Relaxed structures: GaN/In0.0625Al0.1875Ga0.75N on GaN(0001)

Each layer is strained to the substrate's lattice, and an alloy is one quasirandom cell.

A superlattice of the two layers (Al5Ga42InN48), relaxed in r2SCAN:
96
Lattice="6.364 0 0 -3.182 5.5114 0 0 0 31.0994" pbc="T T T"
N -1.6 4.59 0.599
N -0.002 1.837 0.65
N 3.18 1.843 0.659
N 1.594 4.59 0.655
Ga 1.587 0.91 1.28
Ga 4.772 0.919 1.289
Ga -0.01 3.677 1.277
Ga 3.186 3.678 1.294
N 1.589 0.914 3.237
N 4.771 0.917 3.242
N -0.005 3.675 3.235
N 3.182 3.674 3.245
Ga -0.001 1.836 3.877
Ga 3.179 1.835 3.879
Ga -1.592 4.592 3.885
Ga 1.588 4.591 3.879
N -0.001 1.835 5.833
N 3.18 1.834 5.835
N -1.592 4.59 5.838
N 1.589 4.59 5.835
Ga 1.589 0.916 6.475
Ga 4.772 0.916 6.473
Ga -0.001 3.671 6.476
Ga 3.18 3.671 6.475
N 1.59 0.916 8.43
N 4.772 0.916 8.429
N -0.001 3.671 8.43
N 3.181 3.671 8.43
Ga -0.001 1.834 9.071
Ga 3.182 1.834 9.07
Ga -1.592 4.59 9.069
Ga 1.59 4.59 9.069
N 0 1.834 11.028
N 3.183 1.834 11.024
N -1.591 4.59 11.024
N 1.591 4.591 11.024
Ga 1.593 0.915 11.665
Ga 4.772 0.915 11.668
Ga 0.001 3.673 11.665
Ga 3.182 3.671 11.662
N 1.594 0.916 13.623
N 4.773 0.916 13.627
N 0.002 3.674 13.622
N 3.183 3.672 13.613
Ga 0.002 1.836 14.256
Ga 3.182 1.839 14.268
Ga -1.593 4.589 14.261
Ga 1.595 4.588 14.266
N 0.004 1.838 16.206
N 3.182 1.878 16.228
N -1.624 4.571 16.218
N 1.628 4.569 16.227
Ga 1.592 0.914 16.846
Ga 4.776 0.918 16.837
Ga -0.001 3.674 16.847
Al 3.187 3.675 16.839
N 3.221 3.697 18.736
N 1.592 0.879 18.804
N 4.778 0.92 18.785
N -0.032 3.693 18.808
Ga 0.004 1.837 19.431
Ga 3.184 1.85 19.397
Al -1.599 4.589 19.398
Ga 1.605 4.587 19.402
N 3.184 1.85 21.342
N -1.603 4.59 21.295
N 0.001 1.836 21.396
N 1.605 4.591 21.352
Ga 1.613 0.904 21.983
Ga 4.754 0.912 21.996
Ga -0.005 3.7 21.971
Ga 3.19 3.676 22.012
N 1.725 0.885 23.93
N 4.644 0.889 23.942
N -0.001 3.794 23.906
N 3.185 3.636 23.986
In 0.006 1.842 24.626
Al 3.182 1.833 24.608
Ga -1.587 4.602 24.614
Ga 1.588 4.6 24.613
N 3.178 1.882 26.533
N -1.624 4.579 26.585
N 1.623 4.576 26.591
N 0.003 1.845 26.741
Ga 4.749 0.918 27.238
Al 3.184 3.674 27.202
Ga 1.614 0.914 27.252
Ga -0.003 3.702 27.26
N 3.219 3.695 29.118
N 1.602 0.876 29.205
N 4.76 0.917 29.182
N -0.036 3.708 29.211
Ga 0 1.839 29.794
Ga 3.18 1.851 29.81
Al -1.601 4.59 29.801
Ga 1.601 4.589 29.804
